Relaxed crystal structures

CoZnB (P6/mmm), relaxed in r2SCAN:
{"group": "P6/mmm", "cell": {"a": 2.921, "c": 9.545}, "sites": [["Co", "2e", 0, 0, 0.1265], ["Zn", "2e", 0, 0, 0.3742], ["B", "2c", "1/3", "2/3", 0]]}

CoZnB (Cmcm), relaxed in r2SCAN:
{"group": "Cmcm", "cell": {"a": 2.695, "b": 14.784, "c": 2.948}, "sites": [["Co", "4c", 0, 0.4251, 0.25], ["Zn", "4c", 0, 0.1904, 0.25], ["B", "4c", 0, 0.0338, 0.25]]}

CoZnB (Pnma), relaxed in r2SCAN:
{"group": "Pnma", "cell": {"a": 5.796, "b": 3.255, "c": 6.112}, "sites": [["Zn", "4c", 0.0297, 0.25, 0.6632], ["Co", "4c", 0.1514, 0.25, 0.0628], ["B", "4c", 0.7974, 0.25, 0.124]]}

CoZnB (Cmcm), relaxed in r2SCAN:
{"group": "Cmcm", "cell": {"a": 2.801, "b": 183.435, "c": 3.015}, "sites": [["Co", "4c", 0.5, 0.0054, 0.75], ["Co", "4c", 0, 0.0141, 0.25], ["Co", "4c", 0, 0.0249, 0.75], ["Co", "4c", 0.5, 0.0336, 0.25], ["Co", "4c", 0.5, 0.0445, 0.75], ["Co", "4c", 0, 0.0531, 0.25], ["Co", "4c", 0, 0.064, 0.75], ["Co", "4c", 0.5, 0.0727, 0.25], ["Co", "4c", 0.5, 0.0835, 0.75], ["Co", "4c", 0, 0.0922, 0.25], ["Co", "4c", 0, 0.103, 0.75], ["Co", "4c", 0.5, 0.1117, 0.25], ["Co", "4c", 0.5, 0.1228, 0.75], ["B", "4c", 0, 0.0029, 0.25], ["B", "4c", 0.5, 0.0167, 0.75], ["B", "4c", 0.5, 0.0224, 0.25], ["B", "4c", 0, 0.0362, 0.75], ["B", "4c", 0, 0.0419, 0.25], ["B", "4c", 0.5, 0.0557, 0.75], ["B", "4c", 0.5, 0.0614, 0.25], ["B", "4c", 0, 0.0752, 0.75], ["B", "4c", 0, 0.0809, 0.25], ["B", "4c", 0.5, 0.0947, 0.75], ["B", "4c", 0.5, 0.1005, 0.25], ["B", "4c", 0, 0.1143, 0.75], ["B", "4c", 0, 0.1197, 0.25], ["Zn", "4c", 0, 0.1317, 0.25], ["Zn", "4c", 0.5, 0.1407, 0.75], ["Zn", "4c", 0, 0.15, 0.25], ["Zn", "4c", 0.5, 0.1594, 0.75], ["Zn", "4c", 0, 0.1689, 0.25], ["Zn", "4c", 0.5, 0.1784, 0.75], ["Zn", "4c", 0, 0.188, 0.25], ["Zn", "4c", 0.5, 0.1976, 0.75], ["Zn", "4c", 0, 0.2071, 0.25], ["Zn", "4c", 0.5, 0.2167, 0.75], ["Zn", "4c", 0, 0.2262, 0.25], ["Zn", "4c", 0.5, 0.2357, 0.75], ["Zn", "4c", 0, 0.2453, 0.25]]}

CoZnB (P21/m), relaxed in r2SCAN:
{"group": "P2_1/m", "cell": {"a": 66.95, "b": 3.017, "c": 3.856, "beta": 90.75}, "sites": [["Co", "2e", 0.0137, 0.25, 0.1296], ["Co", "2e", 0.0248, 0.75, 0.6321], ["Co", "2e", 0.0522, 0.25, 0.3855], ["Co", "2e", 0.0634, 0.75, 0.888], ["Co", "2e", 0.0907, 0.25, 0.1471], ["Co", "2e", 0.1019, 0.75, 0.6495], ["Co", "2e", 0.1293, 0.25, 0.4031], ["Co", "2e", 0.1405, 0.75, 0.9058], ["Co", "2e", 0.1679, 0.25, 0.1647], ["Co", "2e", 0.1791, 0.75, 0.6665], ["Co", "2e", 0.2066, 0.25, 0.4187], ["Co", "2e", 0.218, 0.75, 0.9242], ["Co", "2e", 0.244, 0.25, 0.1993], ["B", "2e", 0.0025, 0.25, 0.6258], ["B", "2e", 0.036, 0.75, 0.1335], ["B", "2e", 0.041, 0.25, 0.8841], ["B", "2e", 0.0746, 0.75, 0.3917], ["B", "2e", 0.0795, 0.25, 0.6433], ["B", "2e", 0.1131, 0.75, 0.1511], ["B", "2e", 0.1181, 0.25, 0.9018], ["B", "2e", 0.1516, 0.75, 0.4092], ["B", "2e", 0.1566, 0.25, 0.6609], ["B", "2e", 0.1903, 0.75, 0.1689], ["B", "2e", 0.1952, 0.25, 0.918], ["B", "2e", 0.2294, 0.75, 0.4299], ["B", "2e", 0.2337, 0.25, 0.693], ["Zn", "2e", 0.2612, 0.75, 0.6981], ["Zn", "2e", 0.2805, 0.25, 0.1998], ["Zn", "2e", 0.2998, 0.75, 0.7037], ["Zn", "2e", 0.3187, 0.25, 0.2069], ["Zn", "2e", 0.338, 0.75, 0.7113], ["Zn", "2e", 0.3571, 0.25, 0.2158], ["Zn", "2e", 0.3761, 0.75, 0.7202], ["Zn", "2e", 0.3952, 0.25, 0.2251], ["Zn", "2e", 0.4142, 0.75, 0.7298], ["Zn", "2e", 0.4333, 0.25, 0.2344], ["Zn", "2e", 0.4524, 0.75, 0.7389], ["Zn", "2e", 0.4714, 0.25, 0.2432], ["Zn", "2e", 0.4905, 0.75, 0.7476]]}

CoZnB (P-1), relaxed in r2SCAN:
{"group": "P-1", "cell": {"a": 5.13, "b": 3.022, "c": 50.875, "alpha": 86.69, "beta": 91.4, "gamma": 90}, "sites": [["Co", "2i", 0.3252, 0.7405, 0.0098], ["Co", "2i", 0.8297, 0.7222, 0.0285], ["Co", "2i", 0.1889, 0.2033, 0.048], ["Co", "2i", 0.6931, 0.185, 0.0668], ["Co", "2i", 0.3434, 0.666, 0.0863], ["Co", "2i", 0.8486, 0.6478, 0.1051], ["Co", "2i", 0.2078, 0.1288, 0.1246], ["Co", "2i", 0.7121, 0.1105, 0.1434], ["Co", "2i", 0.3609, 0.5916, 0.1628], ["Co", "2i", 0.8667, 0.573, 0.182], ["Co", "2i", 0.2337, 0.0544, 0.2011], ["Co", "2i", 0.7218, 0.0358, 0.2202], ["Co", "2i", 0.3566, 0.5169, 0.2395], ["B", "2i", 0.0346, 0.2407, 0.0096], ["B", "2i", 0.5393, 0.2221, 0.0287], ["B", "2i", 0.4793, 0.7035, 0.0479], ["B", "2i", 0.9837, 0.6849, 0.067], ["B", "2i", 0.053, 0.1662, 0.0861], ["B", "2i", 0.558, 0.1476, 0.1053], ["B", "2i", 0.4981, 0.629, 0.1244], ["B", "2i", 0.0017, 0.6103, 0.1436], ["B", "2i", 0.0717, 0.0918, 0.1627], ["B", "2i", 0.5792, 0.0734, 0.1816], ["B", "2i", 0.512, 0.5544, 0.2011], ["B", "2i", 0.0012, 0.5349, 0.2214], ["B", "2i", 0.0753, 0.0185, 0.2381], ["Zn", "2i", 0.7043, -0.0174, 0.2688], ["Zn", "2i", 0.2085, -0.0169, 0.278], ["Zn", "2i", 0.4653, 0.4565, 0.3102], ["Zn", "2i", 0.9498, 0.4577, 0.3093], ["Zn", "2i", 0.2144, -0.0698, 0.3449], ["Zn", "2i", 0.7161, -0.0669, 0.3452], ["Zn", "2i", 0.4752, 0.8558, 0.3889], ["Zn", "2i", 0.9743, 0.8559, 0.389], ["Zn", "2i", 0.2328, 0.3434, 0.4243], ["Zn", "2i", 0.7327, 0.3427, 0.4245], ["Zn", "2i", 0.4913, 0.8596, 0.4604], ["Zn", "2i", 0.9906, 0.8617, 0.4606], ["Zn", "2i", 0.2504, 0.4661, 0.499]]}

CoZnB (C2/m), relaxed in r2SCAN:
{"group": "C2/m", "cell": {"a": 55.563, "b": 2.835, "c": 6.027, "beta": 92.71}, "sites": [["Co", "4i", 0.1343, 0, 0.0856], ["Co", "4i", 0.1355, 0, 0.5665], ["Co", "4i", 0.1716, 0, 0.3394], ["Co", "4i", 0.171, 0, 0.8423], ["Co", "4i", 0.2642, 0, 0.1312], ["Co", "4i", 0.2643, 0, 0.6312], ["Co", "4i", 0.3, 0, 0.3951], ["Co", "4i", 0.3, 0, 0.8983], ["Zn", "4i", 0.0246, 0, 0.5348], ["Zn", "4i", 0.0341, 0, 0.9484], ["Zn", "4i", 0.0704, 0, 0.6232], ["Zn", "4i", 0.0801, 0, 0.0435], ["Zn", "4i", 0.3941, 0, 0.2073], ["Zn", "4i", 0.3963, 0, 0.6562], ["Zn", "4i", 0.4473, 0, 0.7121], ["Zn", "4i", 0.4962, 0, 0.7897], ["B", "4i", 0.2085, 0, 0.3568], ["B", "4i", 0.2084, 0, 0.8571], ["B", "4i", 0.2272, 0, 0.1147], ["B", "4i", 0.2273, 0, 0.6155], ["B", "4i", 0.3369, 0, 0.4127], ["B", "4i", 0.3374, 0, 0.9125], ["B", "4i", 0.3552, 0, 0.1705], ["B", "4i", 0.3552, 0, 0.67]]}
